Relaxed point defects in BaTe2Sr2Be2O3 (R32)

Each is one defect in a periodic cell, named by the atoms that it adds and removes. Nearby atoms may have rearranged, and its site needn't be the most stable one. Unless it was free, the lattice is the bulk crystal's, which may come from another functional.

One interstitial Sr atom (Ba6Be12O18Sr13Te12, charge +2), relaxed in r2SCAN:
61
Lattice="4.8897 -8.4692 0 2.4448 1.4115 11.4706 -9.7794 -8.4692 0" pbc="T T T"
Te -7.413 -7.131 1.995
Te 2.521 -6.981 1.976
Te -4.843 -11.268 2.069
Te 0.048 -11.263 2.078
Te -2.461 -7.002 2.08
Te -0.019 -2.86 2.083
Sr -2.462 -4.226 3.565
Sr -4.86 -14.089 3.958
Sr -7.303 -9.903 3.997
Sr -2.443 -9.86 4.017
Sr 2.564 -9.467 4.015
Sr -5.29 -5.797 4.019
Sr 0.332 -5.822 4.062
O -3.004 -14.114 5.675
O -5.754 -12.53 5.727
O -0.871 -12.522 5.712
O -3.316 -11.442 5.749
O 1.607 -11.429 5.669
Be -4.848 -11.287 5.695
Be 0.047 -11.273 5.67
O -5.491 -9.893 5.736
O -3.352 -8.274 5.742
O 4.005 -7.257 5.7
O -0.925 -7.185 5.733
Be -2.465 -7.014 5.677
O -3.107 -5.587 5.669
O -0.913 -4.12 5.689
O 1.542 -2.992 5.737
Be 0.003 -2.847 5.695
O -0.632 -1.433 5.749
Be -2.409 -12.679 5.785
O -0.584 -9.863 5.752
Be -4.874 -8.491 5.818
Be 4.914 -8.503 5.82
Be -0.027 -8.435 5.817
O 1.508 -8.19 5.766
O -5.827 -7.275 5.811
Be -7.356 -7.094 5.75
Be 2.506 -7.012 5.812
Be 2.499 -4.192 5.837
O 1.541 0.134 5.769
O 1.907 -5.615 5.868
Be -2.434 -4.225 6.105
Sr -2.422 -9.863 7.502
Sr 2.405 -9.814 7.492
Sr -4.943 -5.675 7.497
Sr 0.059 -5.678 7.531
Sr 4.936 -5.612 7.458
Sr 2.485 -1.41 7.49
Te -2.454 -4.232 9.173
Te 4.87 -8.429 9.31
Te -2.432 -12.708 9.356
Te -4.866 -8.467 9.361
Te 0.013 -8.458 9.404
Te 2.506 -4.227 9.358
Ba -0.005 -2.811 11.185
Ba -0.007 -11.303 11.434
Ba -4.833 -11.24 11.422
Ba -7.333 -7.073 11.379
Ba -2.457 -7.059 11.433
Ba 2.473 -7.017 11.424

One interstitial Be atom (Ba6Be13O18Sr12Te12, charge +2), loosely relaxed in r2SCAN:
61
Lattice="4.8897 -8.4692 0 2.4448 1.4115 11.4706 -9.7794 -8.4692 0" pbc="T T T"
Ba -4.932 -8.532 0.019
Be 2.458 -9.865 1.036
Te 0.349 -11.104 1.927
Te 2.439 -7.416 1.941
Te -0.299 -2.624 1.927
Te -4.951 -11.374 2.08
Te -2.48 -7.097 2.115
Te -7.279 -6.972 2.121
Sr -4.902 -14.16 4.017
Sr -2.418 -9.893 3.98
Sr -7.328 -9.826 3.982
Sr -4.854 -5.639 3.984
Sr -0.059 -5.63 3.979
Sr 2.455 -9.887 4.258
O 1.813 -5.645 5.631
O -3.072 -14.11 5.729
Be -2.449 -12.696 5.731
O -0.914 -12.53 5.659
O -3.359 -11.453 5.692
Be -4.895 -11.297 5.659
Be -0.004 -11.29 5.746
O -5.527 -9.883 5.705
O -0.615 -9.877 5.705
Be -4.89 -8.472 5.735
O -3.356 -8.313 5.678
O -5.795 -7.22 5.698
O -0.909 -7.221 5.69
Be -2.449 -7.065 5.66
Be -7.326 -7.045 5.691
O -3.059 -5.648 5.727
Be 2.45 -4.236 5.724
O -0.914 -4.056 5.715
O 3.987 -4.085 5.734
O 1.543 -2.983 5.657
Be -0.003 -8.466 5.81
O 3.973 -7.231 5.815
Be 2.438 -7.05 5.764
Be -2.447 -4.237 5.841
Be 0.015 -2.824 5.763
O 1.532 0.181 5.787
O 1.524 -11.463 5.895
Be 4.896 -8.465 5.865
O 1.533 -8.29 5.893
O -0.596 -1.415 5.957
Sr -2.474 -9.872 7.438
Sr -0.015 -5.688 7.436
Sr -4.9 -5.643 7.44
Sr 4.939 -5.613 7.487
Sr 2.46 -1.418 7.455
Sr 2.431 -9.885 7.654
Te -2.424 -12.623 9.347
Te -4.88 -8.508 9.331
Te 2.469 -4.232 9.259
Te -0.086 -8.479 9.362
Te -2.484 -4.318 9.37
Te 4.911 -8.458 9.843
Ba 2.188 -6.948 11.349
Ba -7.055 -6.87 11.353
Ba -0.024 -3.107 11.355
Ba 4.869 -2.834 11.402
Ba 0.032 -11.247 11.456

O in place of one Ba atom (Ba5Be12O19Sr12Te12, charge -2), loosely relaxed in r2SCAN:
60
Lattice="4.8897 -8.4692 0 2.4448 1.4115 11.4706 -9.7794 -8.4692 0" pbc="T T T"
Ba -2.474 -12.778 0.034
Ba -7.312 -12.698 0.031
Ba -5.006 -8.502 0.03
Ba -0.005 -8.341 0.125
Ba -2.37 -4.278 0.114
Te -4.847 -11.327 2.12
Te 0.076 -11.229 2.075
Te -2.455 -7.069 2.14
Te -7.202 -6.993 2.15
Te 2.387 -7.006 2.187
Te -0.011 -2.889 2.167
Sr -7.368 -9.901 3.915
Sr -4.854 -14.262 4.028
Sr -2.42 -9.891 3.999
Sr -4.85 -5.626 4.02
Sr 2.623 -9.778 4.069
Sr 0.042 -5.598 4.063
O -8.229 -8.274 5.467
Be -7.309 -7.057 5.614
O -5.767 -12.561 5.747
O -0.888 -12.518 5.717
O -3.333 -11.442 5.728
O 1.567 -11.442 5.721
Be -4.878 -11.302 5.667
Be 0.031 -11.28 5.683
O -5.498 -9.882 5.669
Be -4.868 -8.474 5.75
O -3.331 -8.307 5.694
Be -2.436 -7.051 5.728
O -3.03 -14.107 5.763
Be -2.427 -12.692 5.788
O -0.603 -9.874 5.761
Be 0.012 -8.458 5.815
O 1.54 -8.288 5.824
O -5.773 -7.223 5.765
O -0.902 -7.216 5.796
O 3.971 -7.213 5.816
Be 2.457 -7.034 5.787
O -3.057 -5.638 5.803
Be -2.423 -4.227 5.833
Be 2.476 -4.225 5.838
O 1.57 -2.973 5.788
Be 0.032 -2.803 5.846
O 1.816 -5.628 5.852
O -0.889 -4.058 5.859
O -0.581 -1.4 6.002
Be 4.986 -8.41 6.129
Sr 2.474 -1.285 7.437
Sr -2.444 -9.874 7.512
Sr 2.362 -9.922 7.543
Sr -4.95 -5.674 7.537
Sr 4.966 -5.648 7.543
Sr 0.003 -5.659 7.559
O 5.598 -8.083 7.796
Te -4.843 -8.505 9.344
Te -2.426 -12.626 9.362
Te -2.438 -4.248 9.442
Te 2.449 -4.185 9.404
Te 4.7 -8.53 9.51
Te 0.003 -8.445 9.482

O in place of one Ba atom (Ba5Be12O19Sr12Te12, charge -4), loosely relaxed in r2SCAN:
60
Lattice="4.8897 -8.4692 0 2.4448 1.4115 11.4706 -9.7794 -8.4692 0" pbc="T T T"
Ba -2.475 -12.774 0.031
Ba -4.95 -8.486 0.043
Ba 0.068 -8.437 0.046
Ba -2.41 -4.223 0.059
Ba 2.424 -4.23 0.089
Te -7.286 -7.05 2.002
Te -4.852 -11.313 2.145
Te -0.011 -11.28 2.118
Te -2.449 -7.081 2.138
Te 2.341 -7.03 2.219
Te -0.047 -2.9 2.224
Sr -4.847 -14.239 4.029
Sr -7.325 -9.853 4.02
Sr -2.435 -9.894 4.02
Sr 2.432 -9.857 4.009
Sr -4.991 -5.658 4.051
Sr -0.016 -5.63 4.099
O -3.022 -14.057 5.508
O -5.785 -7.321 5.546
O 1.428 0.172 5.468
Be -2.454 -12.675 5.714
O 1.542 -11.451 5.738
O -3.35 -11.418 5.743
Be -4.903 -11.333 5.743
Be 0.009 -11.303 5.742
Be -4.878 -8.518 5.712
Be 4.84 -8.491 5.722
O -3.335 -8.344 5.72
Be -2.479 -7.058 5.75
O -0.918 -12.515 5.789
O -5.523 -9.92 5.775
O -0.609 -9.878 5.765
O 1.515 -8.288 5.818
O -0.933 -7.22 5.846
O 3.941 -7.238 5.812
Be 2.425 -7.029 5.794
O -3.103 -5.661 5.753
O 4.003 -4.126 5.757
O 1.535 -2.972 5.83
Be 0.002 -2.827 5.777
O -0.682 -1.434 5.76
Be -0.012 -8.459 5.852
O 1.784 -5.626 5.857
Be -2.479 -4.26 5.853
Be 2.47 -4.217 5.887
O -0.928 -4.079 5.883
Be -7.363 -7.073 5.964
Sr -2.455 -9.896 7.518
Sr 2.422 -9.916 7.519
O -7.395 -7.101 7.564
Sr -5.326 -5.897 7.636
Sr 5.238 -5.846 7.599
Sr 0.001 -5.631 7.587
Sr 2.431 -1.006 7.589
Te 0.026 -8.451 9.445
Te -2.49 -4.28 9.417
Te 2.47 -4.215 9.433
Te -2.474 -12.482 9.494
Te -4.708 -8.593 9.482
Te 4.66 -8.63 9.485

O in place of one Ba atom (Ba5Be12O19Sr12Te12, charge +3, atomic moments summing to 0.6 μB), loosely relaxed in r2SCAN:
60
Lattice="4.8897 -8.4692 0 2.4448 1.4115 11.4706 -9.7794 -8.4692 0" pbc="T T T"
Ba -2.312 -12.577 0.048
Te 4.734 -8.461 0.291
Te -7.637 -7.159 1.839
Te 2.481 -6.819 1.897
O -0.819 -1.099 1.87
Te -4.864 -11.258 1.972
Te 0.055 -11.235 2.027
Te -2.438 -7.004 2.01
Te 0.104 -2.941 2
Sr -4.897 -14.015 3.928
Sr -2.461 -9.848 3.884
Sr 2.443 -9.757 3.869
Sr -4.868 -5.569 3.862
Sr -7.275 -9.832 3.958
Sr -0.044 -5.655 4.043
O -5.807 -7.156 5.545
O 1.556 -11.377 5.638
Be 0.016 -11.23 5.623
O -0.626 -9.824 5.626
Be -4.902 -8.402 5.636
O -3.373 -8.203 5.591
O 1.527 -8.237 5.605
Be -7.337 -6.987 5.644
Be -2.441 -6.979 5.559
Be 2.436 -6.996 5.619
O -3.041 -5.562 5.553
Be 0.027 -2.767 5.645
O -5.783 -12.475 5.68
O -0.89 -12.486 5.738
Be -4.866 -11.231 5.7
O -5.493 -9.821 5.668
Be 0.003 -8.422 5.697
Be 4.904 -8.422 5.67
O -8.24 -8.235 5.682
O 3.97 -7.188 5.666
O 1.832 -5.583 5.697
Be 2.455 -4.164 5.72
Be -2.418 -4.147 5.667
O -0.882 -4.013 5.699
O 1.56 -2.911 5.677
O -0.613 -1.357 5.654
O -3.065 -14.041 5.769
Be -2.426 -12.632 5.769
O -3.328 -11.382 5.838
O -0.927 -7.187 5.755
Sr -2.419 -9.598 7.319
Sr -4.76 -5.667 7.286
Sr 4.799 -5.647 7.349
Sr 2.438 -9.839 7.36
Sr 2.474 -1.333 7.427
Sr 0.022 -5.576 7.467
Te 0.036 -8.481 9.324
Te -4.889 -8.322 9.276
Te -2.497 -4.15 9.296
Te 2.532 -4.156 9.319
Te 5.263 -8.189 9.634
Ba -4.872 -11.052 11.298
Ba -2.445 -7.008 11.378
Ba 2.457 -6.97 11.42
Ba -0.018 -2.827 11.353

O in place of one Ba atom (Ba5Be12O19Sr12Te12, charge -1, atomic moments summing to 0.5 μB), loosely relaxed in r2SCAN:
60
Lattice="4.8897 -8.4692 0 2.4448 1.4115 11.4706 -9.7794 -8.4692 0" pbc="T T T"
Ba -2.456 -12.755 0.036
Ba -7.301 -12.699 0.015
Ba -4.973 -8.511 0.026
Ba -0.049 -8.349 0.105
Ba -2.393 -4.299 0.088
Te -4.849 -11.333 2.112
Te 0.092 -11.221 2.078
Te -2.466 -7.056 2.144
Te -7.224 -7.004 2.114
Te 0.005 -2.862 2.129
Te 2.364 -6.999 2.168
Sr -7.336 -9.904 3.935
Sr -4.849 -14.256 4.027
Sr -2.427 -9.902 4.009
Sr -4.854 -5.623 4.025
Sr 2.604 -9.786 4.097
Sr 0.009 -5.615 4.077
O -8.23 -8.28 5.471
Be -7.311 -7.062 5.619
O -5.768 -12.565 5.74
O -0.886 -12.522 5.729
O -3.334 -11.446 5.741
Be -4.877 -11.306 5.676
Be 0.025 -11.278 5.7
O -5.495 -9.886 5.684
O -3.336 -8.304 5.707
Be -2.439 -7.05 5.727
O -3.026 -14.11 5.756
Be -2.426 -12.693 5.787
O 1.56 -11.435 5.753
O -0.604 -9.869 5.761
Be -4.872 -8.475 5.755
Be 0.011 -8.456 5.822
O 1.541 -8.294 5.834
O -5.773 -7.22 5.761
O -0.905 -7.214 5.798
O 3.967 -7.218 5.809
Be 2.452 -7.039 5.789
O -3.054 -5.633 5.795
O 1.814 -5.632 5.836
Be -2.428 -4.218 5.846
Be 2.475 -4.23 5.819
O -0.893 -4.053 5.841
O 1.57 -2.978 5.771
Be 0.035 -2.805 5.837
O -0.581 -1.406 6.002
Be 4.98 -8.415 6.11
Sr 2.467 -1.296 7.421
Sr -2.436 -9.862 7.491
Sr -4.937 -5.673 7.528
Sr 4.96 -5.646 7.528
Sr 2.389 -9.906 7.569
Sr 0.008 -5.656 7.55
O 5.584 -8.08 7.804
Te -2.424 -12.641 9.386
Te -4.845 -8.511 9.358
Te -2.433 -4.251 9.435
Te 2.445 -4.186 9.399
Te 0.006 -8.447 9.466
Te 4.769 -8.487 9.592

O in place of one Sr atom (Ba6Be12O19Sr11Te12, charge -2), relaxed in r2SCAN:
60
Lattice="4.8897 -8.4692 0 2.4448 1.4115 11.4706 -9.7794 -8.4692 0" pbc="T T T"
Ba -2.483 -12.731 0.013
Ba -4.936 -8.451 0.023
Ba 2.225 -4.053 0.02
Ba 4.772 -8.573 0.084
Ba -0.045 -8.465 0.076
Ba -2.339 -4.087 0.084
O -0.016 -2.769 0.509
Te -0.084 -11.314 2.044
Te 2.334 -6.871 2.009
Te -4.941 -11.266 2.134
Te -7.406 -7.07 2.1
Te -2.486 -7.036 2.094
Te -0.275 -2.648 2.511
Sr -5.016 -14.172 4.014
Sr -2.37 -9.888 4.041
Sr -0.043 -5.663 4.033
Sr -4.92 -5.599 3.952
Sr -7.313 -9.817 4.05
O -0.991 -12.5 5.633
Be -2.491 -7.079 5.646
O -3.133 -14.07 5.718
Be -2.512 -12.662 5.746
O -5.804 -12.519 5.74
Be -4.931 -11.246 5.737
O -3.401 -8.318 5.736
O -8.26 -8.239 5.737
O -0.967 -7.26 5.694
O -5.817 -7.156 5.728
Be -7.354 -6.993 5.694
O -3.074 -5.663 5.652
O 1.834 -5.622 5.672
Be 2.443 -4.218 5.741
O 1.537 -2.986 5.683
O -3.397 -11.397 5.779
Be -0.02 -11.291 5.803
O -5.584 -9.843 5.829
Be -4.939 -8.43 5.828
O 3.953 -7.23 5.815
Be 2.42 -7.057 5.822
O -0.915 -4.083 5.823
O -0.632 -9.878 5.855
Be -0.012 -8.468 5.905
Be 4.87 -8.469 5.894
Be -2.458 -4.246 5.873
Be -0.002 -2.837 5.861
O 1.402 -11.642 6.201
O 1.424 -8.119 6.237
O -0.459 -1.428 6.184
Sr -4.829 -5.454 7.43
Sr 2.413 -9.894 7.509
Sr -2.507 -9.848 7.534
Sr 0.06 -5.805 7.477
Sr 4.879 -5.608 7.505
Sr 2.252 -1.388 7.494
Te -4.948 -8.328 9.317
Te 2.392 -4.249 9.337
Te -2.497 -12.676 9.4
Te 4.792 -8.357 9.448
Te -0.103 -8.501 9.513
Te -2.358 -4.26 9.499

O in place of one Sr atom (Ba6Be12O19Sr11Te12, charge -1, atomic moments summing to 0.6 μB), loosely relaxed in r2SCAN:
60
Lattice="4.8897 -8.4692 0 2.4448 1.4115 11.4706 -9.7794 -8.4692 0" pbc="T T T"
Ba -2.477 -12.737 0.011
Ba -4.931 -8.456 0.045
Ba -0.067 -8.442 0.029
Ba -2.319 -4.101 0.054
Ba -0.077 -0.097 0.062
O 0.003 -2.764 0.543
Te -0.041 -11.285 2.049
Te 2.337 -6.868 2.014
Te -4.959 -11.308 2.118
Te -7.399 -7.061 2.108
Te -2.481 -7.035 2.092
Te -0.345 -2.614 2.517
Sr -4.995 -14.177 4.04
Sr -2.386 -9.882 4.049
Sr -4.905 -5.62 3.952
Sr -7.319 -9.821 4.062
Sr -0.077 -5.659 4.066
O -0.994 -12.499 5.614
O -3.128 -14.072 5.726
Be -2.513 -12.662 5.742
O -5.805 -12.525 5.739
Be -4.937 -11.25 5.738
O -3.404 -8.319 5.736
O -8.265 -8.238 5.727
O -0.97 -7.26 5.711
O -5.816 -7.155 5.732
Be -2.493 -7.081 5.657
Be -7.353 -6.996 5.696
O -3.072 -5.663 5.651
O 1.826 -5.625 5.669
Be 2.442 -4.223 5.735
O 1.534 -2.991 5.67
O -3.402 -11.4 5.775
Be -0.025 -11.292 5.802
O -0.637 -9.879 5.844
O -5.585 -9.844 5.823
Be -4.942 -8.43 5.827
O 3.951 -7.227 5.815
Be 2.417 -7.057 5.828
O -0.921 -4.078 5.832
Be -0.015 -8.471 5.91
Be 4.867 -8.468 5.893
Be -2.462 -4.247 5.884
Be -0.002 -2.834 5.86
O 1.391 -11.649 6.211
O 1.424 -8.124 6.231
O -0.463 -1.427 6.179
Sr -4.834 -5.451 7.425
Sr 2.417 -9.893 7.498
Sr -2.507 -9.846 7.524
Sr 0.057 -5.805 7.48
Sr 4.877 -5.611 7.499
Sr 2.256 -1.383 7.468
Te -4.935 -8.331 9.319
Te 2.399 -4.241 9.336
Te -2.484 -12.672 9.427
Te -0.101 -8.512 9.527
Te 4.808 -8.354 9.46
Te -2.356 -4.271 9.518
Ba 4.682 -2.63 11.437

O in place of one Be atom (Ba6Be11O19Sr12Te12, charge -2), loosely relaxed in r2SCAN:
60
Lattice="4.8897 -8.4692 0 2.4448 1.4115 11.4706 -9.7794 -8.4692 0" pbc="T T T"
Ba -0.085 -8.381 0.118
Ba -9.587 -8.338 0.08
Ba -2.479 -4.448 0.097
Te -7.098 -6.952 1.941
Te -4.822 -11.378 1.95
Te 2.474 -7.022 1.993
Te -0.039 -2.804 1.96
Te 0.055 -11.223 2.102
Te -2.525 -7.15 2.174
Sr -7.245 -9.912 3.821
Sr 0.031 -5.698 3.92
Sr -2.502 -9.949 4.04
Sr -4.858 -5.538 4.006
Sr -4.728 -14.541 4.055
Sr 2.811 -9.653 4.243
O -8.095 -8.145 5.102
O 1.549 -3.044 5.439
O -5.502 -9.893 5.549
Be -7.212 -7.02 5.506
O -5.777 -12.62 5.604
Be -4.931 -11.332 5.647
O 3.805 -7.21 5.638
Be 2.468 -4.257 5.619
O -0.92 -4.231 5.552
Be 0.009 -3.008 5.61
O 1.575 -11.408 5.694
Be 0.047 -11.236 5.705
Be -4.894 -8.491 5.722
O -5.69 -7.166 5.692
O -0.957 -7.218 5.696
Be -2.485 -7.055 5.689
Be 2.348 -7.001 5.671
O 1.708 -5.607 5.722
Be -2.451 -4.216 5.725
O -2.977 -14.104 5.794
Be -2.43 -12.679 5.831
O -0.888 -12.483 5.752
O -3.373 -11.462 5.794
O -0.681 -9.875 5.76
Be -0.063 -8.473 5.768
O -3.346 -8.332 5.759
O 1.444 -8.268 5.753
O -3.109 -5.636 5.757
O -0.559 -1.705 6.044
Sr 1.585 -1.073 7.016
Sr 4.783 -5.806 7.359
Sr -0.048 -5.655 7.417
Sr -2.481 -9.886 7.483
Sr 2.669 -9.561 7.543
Sr -4.919 -5.645 7.458
O 4.694 -8.142 8.143
Te -4.955 -8.446 9.32
Te 2.385 -4.259 9.338
Te -2.412 -4.183 9.323
Te -2.452 -12.7 9.376
Te 0.027 -8.423 9.369
Te 4.986 -8.503 10.068
Ba 0.077 -11.223 11.41
Ba -2.435 -7.114 11.362
Ba 4.845 -2.824 11.368

O in place of one Be atom (Ba6Be11O19Sr12Te12, charge -4), relaxed in r2SCAN:
60
Lattice="4.8897 -8.4692 0 2.4448 1.4115 11.4706 -9.7794 -8.4692 0" pbc="T T T"
Ba -0.002 -8.395 0.015
Ba -2.472 -12.57 0.061
Ba 4.92 -8.463 0.61
Te 2.256 -6.875 1.988
Te -0.099 -3.257 1.962
Te -4.981 -11.192 2.062
Te 0.022 -11.174 2.116
Te -2.485 -7.109 2.108
Te -7.023 -6.795 2.058
O 4.873 -8.627 3.079
Sr -7.838 -9.755 3.883
Sr 2.87 -9.727 3.942
Sr -2.52 -9.939 4.023
Sr 0.001 -5.781 4.013
Sr -4.787 -5.532 4.054
Sr 5.005 -6.682 4.395
O 1.568 -11.461 5.642
O 1.457 -8.286 5.576
O -8.049 -8.156 5.615
O 1.565 -3.074 5.62
Be 0.055 -11.246 5.68
Be -0.039 -8.499 5.745
O -3.34 -8.353 5.746
O 1.707 -5.633 5.745
O -0.898 -4.232 5.705
Be 0.019 -2.986 5.682
O -0.896 -12.482 5.755
O -3.371 -11.444 5.798
Be -4.945 -11.329 5.757
O -5.526 -9.888 5.811
O -0.676 -9.889 5.752
Be -4.892 -8.488 5.806
O -0.953 -7.253 5.816
O -5.626 -7.126 5.793
Be -2.476 -7.078 5.767
Be -7.152 -6.99 5.787
O -3.079 -5.659 5.849
Be 2.485 -4.291 5.755
Be -2.433 -4.228 5.791
O -0.541 -1.63 5.814
Be -2.438 -12.669 5.851
Be 2.305 -7.023 5.886
O 4.002 -4.147 5.879
O -2.955 -14.091 5.989
O 3.673 -7.248 6.424
Sr 2.145 -1.321 7.252
Sr 2.807 -9.454 7.358
Sr -2.468 -9.881 7.499
Sr -4.938 -5.57 7.539
Sr -0.052 -5.63 7.493
Sr 4.906 -5.659 7.62
Te -4.94 -8.397 9.409
Te 0.023 -8.406 9.369
Te 2.347 -4.184 9.384
Te -2.476 -4.112 9.351
Te -2.399 -12.644 9.526
Te 5.037 -8.4 9.701
Ba -4.908 -11.251 11.434
Ba -2.468 -7.016 11.448
Ba -0.09 -2.852 11.463

O in place of one Be atom (Ba6Be11O19Sr12Te12, charge -1, atomic moments summing to 0.6 μB), loosely relaxed in r2SCAN:
60
Lattice="4.8897 -8.4692 0 2.4448 1.4115 11.4706 -9.7794 -8.4692 0" pbc="T T T"
Ba -0.067 -8.425 0.068
Ba -9.42 -8.258 0.107
Ba -2.554 -4.526 0.156
Te -4.848 -11.411 1.939
Te -0.078 -2.804 1.904
Te 2.529 -7.073 1.955
Te -7.013 -6.892 1.959
Te 0.029 -11.215 2.1
Te -2.478 -7.211 2.168
Sr -7.235 -9.922 3.759
Sr 0.034 -5.74 3.911
Sr -4.809 -5.527 4.009
Sr -4.737 -14.635 4.148
Sr -2.542 -9.989 4.051
Sr 2.683 -9.796 4.131
O -8.101 -8.106 5.015
O -5.468 -9.887 5.465
Be -7.198 -7.005 5.482
O -0.925 -4.22 5.509
O 1.533 -3.013 5.454
O 1.453 -8.266 5.646
Be 2.455 -4.233 5.634
O 3.988 -4.134 5.642
Be -0.013 -2.984 5.563
O 1.549 -11.443 5.668
Be -4.932 -11.326 5.65
Be 0.024 -11.255 5.704
Be -4.878 -8.49 5.693
Be -0.057 -8.474 5.734
O -5.685 -7.171 5.674
O -0.946 -7.218 5.704
Be -2.472 -7.066 5.708
Be 2.36 -6.994 5.699
O 1.707 -5.597 5.682
Be -2.451 -4.232 5.726
O -0.905 -12.498 5.753
O -3.382 -11.48 5.84
O -0.672 -9.88 5.754
O -3.333 -8.337 5.769
O -3.094 -5.65 5.787
O -2.985 -14.126 5.876
Be -2.441 -12.697 5.873
O 3.815 -7.173 5.875
O -0.617 -1.67 5.94
Sr 1.452 -0.973 6.939
Sr -0.058 -5.622 7.394
Sr -2.456 -9.883 7.502
Sr 2.654 -9.521 7.458
Sr -4.929 -5.653 7.469
Sr 4.78 -5.702 7.465
O 4.619 -8.135 8.353
Te -4.938 -8.457 9.313
Te 0.059 -8.388 9.346
Te -2.423 -4.145 9.29
Te -2.444 -12.7 9.393
Te 2.32 -4.21 9.373
Te 5.182 -8.563 10.184
Ba -4.927 -11.27 11.344
Ba 0.072 -11.219 11.386
Ba -2.419 -7.113 11.356

O in place of one Be atom (Ba6Be11O19Sr12Te12, charge -3, atomic moments summing to 0.7 μB), loosely relaxed in r2SCAN:
60
Lattice="4.8897 -8.4692 0 2.4448 1.4115 11.4706 -9.7794 -8.4692 0" pbc="T T T"
Ba -2.472 -12.604 0.048
Ba 0.043 -8.402 0.005
Ba -2.514 -4.222 0.012
Ba 0.092 -0.009 0.381
Te -4.916 -11.182 1.985
Te -0.032 -3.104 2.013
Te -0.064 -11.211 2.074
Te -2.447 -7.069 2.142
Te -7.106 -6.857 2.102
Te 2.375 -6.935 2.07
O 0.128 -0.766 2.813
Sr 2.507 -9.9 3.841
Sr -7.414 -9.892 3.878
Sr -2.584 -9.94 4.044
Sr -4.804 -5.516 4.049
Sr 0.029 -5.713 4.063
Sr 4.864 -7.555 4.596
O 1.453 -8.217 5.519
O -0.721 -1.424 5.527
O 1.494 -11.456 5.566
O -5.434 -9.825 5.636
Be -0.069 -2.776 5.58
Be -0.017 -11.245 5.659
O -0.678 -9.851 5.712
Be -0.043 -8.447 5.73
O -7.901 -8.328 5.665
O -0.934 -4.071 5.708
O 1.473 -2.941 5.651
O -0.947 -12.488 5.763
O -3.386 -11.485 5.845
Be -4.924 -11.279 5.807
Be -4.828 -8.422 5.762
O -3.289 -8.31 5.78
O -0.924 -7.182 5.842
O -5.605 -7.094 5.772
Be -7.146 -7.036 5.782
Be -2.444 -7.029 5.785
O 1.674 -5.536 5.831
Be -2.462 -4.182 5.77
Be -2.487 -12.74 5.855
O -3.063 -5.617 5.855
Be 2.385 -4.167 5.88
O -3.006 -14.175 5.987
Be 2.247 -6.944 5.962
O 3.863 -3.905 6.157
O 3.574 -7.203 6.597
Sr 2.777 -9.435 7.333
Sr 2.432 -1.415 7.344
Sr -2.411 -9.881 7.506
Sr -4.927 -5.56 7.533
Sr -0.115 -5.515 7.526
Sr 4.892 -5.572 7.617
Te -2.512 -4.054 9.343
Te -4.872 -8.421 9.384
Te 0.038 -8.389 9.356
Te -2.385 -12.66 9.501
Te 2.349 -4.179 9.482
Te 5.075 -8.432 9.634
Ba -2.428 -6.964 11.449
Ba -4.863 -11.277 11.466

Te in place of one Ba atom (Ba5Be12O18Sr12Te13, charge +2), relaxed in r2SCAN:
60
Lattice="4.8897 -8.4692 0 2.4448 1.4115 11.4706 -9.7794 -8.4692 0" pbc="T T T"
Ba -2.437 -12.69 0.011
Ba -4.899 -8.452 0.001
Ba 2.44 -4.247 -0.001
Te -0.01 -0.009 -0.001
Te -7.63 -7.209 1.865
Te 2.707 -7.22 1.858
Te 0.02 -2.516 1.854
Te -4.905 -11.29 2.092
Te -0.019 -11.305 2.092
Te -2.445 -7.041 2.086
Sr -4.919 -14.121 3.987
Sr -7.31 -9.867 3.987
Sr -2.456 -9.878 4.004
Sr 2.445 -9.915 3.987
Sr -0.028 -5.661 3.988
Sr -4.892 -5.619 3.996
O 1.812 -5.655 5.641
O -0.926 -4.068 5.634
O -3.072 -14.12 5.685
O 1.523 -11.446 5.737
Be -4.9 -11.301 5.727
Be -0.014 -11.288 5.712
O 1.518 -8.309 5.671
O -5.81 -7.233 5.666
O -0.917 -7.211 5.704
Be -7.346 -7.066 5.682
Be -2.454 -7.051 5.698
Be 2.435 -7.067 5.679
O -3.087 -5.642 5.711
Be -2.462 -4.23 5.748
Be 2.438 -4.241 5.732
O 3.971 -4.077 5.732
O 1.521 -2.998 5.674
Be -0.009 -2.824 5.681
O 1.525 0.159 5.734
Be -2.45 -12.713 5.775
O -0.918 -12.541 5.782
O -3.363 -11.468 5.814
O -5.515 -9.885 5.791
O -0.651 -9.879 5.763
Be -4.899 -8.473 5.782
Be -0.018 -8.468 5.755
Be 4.883 -8.473 5.782
O -3.363 -8.299 5.824
O 3.964 -7.233 5.776
O -0.63 -1.417 5.797
Sr -2.441 -9.88 7.469
Sr 2.395 -9.877 7.454
Sr -4.873 -5.661 7.464
Sr -0.011 -5.638 7.452
Sr 4.895 -5.641 7.471
Sr 2.402 -1.446 7.472
Te -0.041 -8.48 9.369
Te 2.451 -4.251 9.362
Te -2.44 -4.21 9.354
Te -2.448 -13.017 9.598
Te -5.18 -8.34 9.587
Te 5.171 -8.309 9.596
Ba 2.422 -7.076 11.462
Ba -0.015 -2.834 11.454
